Relaxed structures: Ccce AuSn4(001) on P-3m1 Ge2Sb2Te5(0001)

3 cells of AuSn4(001) on 7 of Ge2Sb2Te5(0001), with [310] along [5-4-10]; the film is strained by −0.8% and −4.9% in the plane and +3.1% along its normal. The learned potential PET-MAD placed the film on the substrate, for up to three pairs of terminations. DFT then relaxed up to 6 Å on each side of the interface, with the rest of the substrate held and the rest of the film rigid, and the same atoms of each slab alone.

The interface (12 Au, 28 Ge, 28 Sb, 48 Sn and 70 Te atoms), relaxed in r2SCAN+rVV10:
186
Lattice="-2.1216 11.0243 0 -8.4865 -7.3495 0 0 0 60.48" pbc="T T F"
Te -8.483 -2.448 6.984
Te -4.24 -2.448 6.984
Te -6.362 1.227 6.984
Te -2.118 1.227 6.984
Te -8.483 4.902 6.984
Te -4.24 4.902 6.984
Te -2.118 8.577 6.984
Sb -8.481 -7.346 8.69
Sb -6.359 -3.671 8.69
Sb -8.481 0.004 8.69
Sb -4.238 0.004 8.69
Sb -6.359 3.679 8.69
Sb -2.116 3.679 8.69
Sb -4.238 7.353 8.69
Te -8.485 -4.897 10.706
Te -6.363 -1.223 10.706
Te -2.12 -1.223 10.706
Te -8.485 2.452 10.706
Te -4.241 2.452 10.706
Te -6.363 6.127 10.706
Te -2.12 6.127 10.706
Ge -8.486 -2.45 12.365
Ge -4.243 -2.45 12.365
Ge -6.365 1.225 12.365
Ge -2.122 1.225 12.365
Ge -8.486 4.9 12.365
Ge -4.243 4.9 12.365
Ge -2.122 8.575 12.365
Te -6.365 -3.675 14.084
Te -8.486 0 14.084
Te -4.243 0 14.084
Te 0 0 14.084
Te -6.365 3.675 14.084
Te -2.122 3.675 14.084
Te -4.243 7.349 14.084
Ge -8.486 -4.9 15.803
Ge -6.365 -1.225 15.803
Ge -2.122 -1.225 15.803
Ge -8.486 2.45 15.803
Ge -4.243 2.45 15.803
Ge -6.365 6.125 15.803
Ge -2.122 6.125 15.803
Te -8.486 -2.45 17.462
Te -4.243 -2.45 17.462
Te -6.365 1.225 17.462
Te -2.122 1.225 17.462
Te -8.486 4.9 17.462
Te -4.243 4.9 17.462
Te -2.122 8.575 17.462
Sb -6.365 -3.675 19.491
Sb -8.486 0 19.491
Sb -4.243 0 19.491
Sb 0 0 19.491
Sb -6.365 3.675 19.491
Sb -2.122 3.675 19.491
Sb -4.243 7.349 19.491
Te -8.486 -4.9 21.194
Te -6.365 -1.225 21.194
Te -2.122 -1.225 21.194
Te -8.486 2.45 21.194
Te -4.243 2.45 21.194
Te -6.365 6.125 21.194
Te -2.122 6.125 21.194
Te -8.486 -2.45 24.305
Te -4.243 -2.45 24.305
Te -6.365 1.225 24.305
Te -2.122 1.225 24.305
Te -8.486 4.9 24.305
Te -4.243 4.9 24.305
Te -2.122 8.575 24.305
Sb -6.365 -3.675 26.007
Sb -8.486 0 26.007
Sb -4.243 0 26.007
Sb 0 0 26.007
Sb -6.365 3.675 26.007
Sb -2.122 3.675 26.007
Sb -4.243 7.349 26.007
Te -8.486 -4.9 28.036
Te -6.365 -1.225 28.036
Te -2.122 -1.225 28.036
Te -8.486 2.45 28.036
Te -4.243 2.45 28.036
Te -6.365 6.125 28.036
Te -2.122 6.125 28.036
Ge -8.486 -2.45 29.696
Ge -4.243 -2.45 29.696
Ge -6.365 1.225 29.696
Ge -2.122 1.225 29.696
Ge -8.486 4.9 29.696
Ge -4.243 4.9 29.696
Ge -2.122 8.575 29.696
Te -6.365 -3.675 31.414
Te -8.486 0 31.414
Te -4.243 0 31.414
Te 0 0 31.414
Te -6.365 3.675 31.414
Te -2.122 3.675 31.414
Te -4.243 7.349 31.414
Ge -8.486 -4.9 33.133
Ge -6.365 -1.225 33.133
Ge -2.122 -1.225 33.133
Ge -8.486 2.45 33.133
Ge -4.243 2.45 33.133
Ge -6.365 6.125 33.133
Ge -2.122 6.125 33.133
Te -8.478 -2.442 34.799
Te -4.22 -2.448 34.789
Te -6.379 1.237 34.823
Te -2.116 1.215 34.778
Te -8.508 4.893 34.793
Te -4.252 4.891 34.782
Te -2.136 8.564 34.831
Sb -2.135 3.697 36.704
Sb -6.371 -3.643 36.77
Sb -4.226 -0.023 36.84
Sb -10.595 3.657 36.813
Sb -6.389 3.656 36.824
Sb -8.475 0.015 36.859
Sb -4.249 7.354 36.87
Te -8.472 -4.853 38.481
Te -4.239 2.462 38.513
Te -2.124 6.073 38.538
Te -6.351 -1.234 38.553
Te -2.127 -1.224 38.599
Te -8.485 2.458 38.595
Te -6.397 6.137 38.602
Sn -1.858 1.172 41.128
Sn -2.398 7.985 41.191
Sn -7.807 0.271 41.29
Sn -5.024 1.553 41.43
Sn -5.001 6.392 41.382
Sn -7.724 -4.561 41.575
Au -7.424 -2.074 42.627
Au -5.151 3.991 42.622
Au -3.048 10.17 42.671
Sn -4.81 -3.011 43.012
Sn -7.735 4.917 43.093
Sn -2.553 3.21 43.275
Sn -3.617 -0.253 43.44
Sn -8.882 2.152 43.418
Sn -1.553 6.034 43.361
Sn -6.919 -0.293 44.65
Sn -7.694 -3.845 44.748
Sn -0.553 0.957 44.691
Sn -5.59 2.257 44.707
Sn -4.783 5.808 44.683
Sn -3.454 8.362 44.699
Au -7.289 6.497 45.632
Au -9.413 0.381 45.707
Au -3.07 1.622 45.702
Sn -9.084 -2.255 46.8
Sn -5.548 -1.88 46.802
Sn -2.719 -1.03 46.8
Sn -9.792 3.02 46.802
Sn -6.962 3.87 46.8
Sn -3.427 4.245 46.802
Sn -6.963 -4.709 47.937
Sn -7.67 0.567 47.942
Sn -4.841 1.416 47.937
Sn -1.305 1.792 47.942
Sn -5.548 6.692 47.942
Sn -2.72 7.541 47.937
Au -7.317 -2.069 49.064
Au -5.195 4.056 49.064
Au -3.073 10.181 49.064
Sn -4.807 -2.731 50.097
Sn -3.462 -0.173 50.094
Sn -9.05 2.169 50.097
Sn -2.685 3.394 50.097
Sn -7.705 4.726 50.094
Sn -1.34 5.951 50.094
Sn -7.809 -3.74 51.428
Sn -6.81 -0.398 51.431
Sn -0.445 0.827 51.431
Sn -5.687 2.385 51.428
Sn -4.688 5.726 51.431
Sn -3.566 8.509 51.428
Au -9.43 0.383 52.159
Au -3.065 1.608 52.159
Au -7.308 6.508 52.159
Sn -5.673 -2.191 53.519
Sn -8.94 -1.947 53.518
Sn -2.575 -0.722 53.518
Sn -9.917 2.708 53.519
Sn -3.552 3.933 53.519
Sn -6.818 4.178 53.518

The strained slab of Ccce AuSn4(001) alone (12 Au and 48 Sn atoms), relaxed in r2SCAN+rVV10:
60
Lattice="-2.1216 11.0243 0 -8.4865 -7.3495 0 0 0 25.6" pbc="T T F"
Sn -6.539 -4.255 6.635
Sn -1.664 1.381 6.639
Sn -7.81 0.246 6.67
Sn -4.775 1.74 6.713
Sn -5.552 6.411 6.718
Sn -2.517 7.904 6.669
Au -7.278 -2.045 8.045
Au -3.045 10.192 8.046
Au -5.162 4.074 8.065
Sn -4.637 -2.845 8.796
Sn -3.567 -0.03 8.788
Sn -8.899 2.062 8.771
Sn -2.529 3.267 8.758
Sn -7.797 4.88 8.751
Sn -1.425 6.085 8.763
Sn -7.652 -3.851 10.09
Sn -6.932 -0.257 10.122
Sn -0.559 0.963 10.099
Sn -5.522 2.264 10.11
Sn -4.812 5.871 10.12
Sn -3.401 8.392 10.113
Au -9.411 0.391 11.188
Au -3.04 1.618 11.188
Au -7.297 6.513 11.188
Sn -9.057 -2.248 12.271
Sn -5.522 -1.873 12.273
Sn -2.692 -1.023 12.271
Sn -9.765 3.027 12.273
Sn -6.935 3.877 12.271
Sn -3.4 4.252 12.273
Sn -6.936 -4.701 13.408
Sn -7.643 0.574 13.413
Sn -4.815 1.423 13.408
Sn -1.278 1.799 13.413
Sn -5.522 6.699 13.413
Sn -2.693 7.548 13.408
Au -7.29 -2.061 14.536
Au -5.168 4.063 14.536
Au -3.047 10.188 14.536
Sn -4.78 -2.723 15.568
Sn -3.435 -0.166 15.566
Sn -9.024 2.176 15.568
Sn -2.659 3.401 15.568
Sn -7.678 4.734 15.566
Sn -1.313 5.958 15.566
Sn -7.782 -3.733 16.899
Sn -6.783 -0.391 16.903
Sn -0.418 0.834 16.903
Sn -5.661 2.392 16.899
Sn -4.662 5.733 16.903
Sn -3.539 8.517 16.899
Au -9.403 0.39 17.631
Au -3.038 1.615 17.631
Au -7.282 6.515 17.631
Sn -5.647 -2.184 18.99
Sn -8.913 -1.939 18.989
Sn -2.548 -0.715 18.989
Sn -9.89 2.716 18.99
Sn -3.525 3.94 18.99
Sn -6.792 4.185 18.989
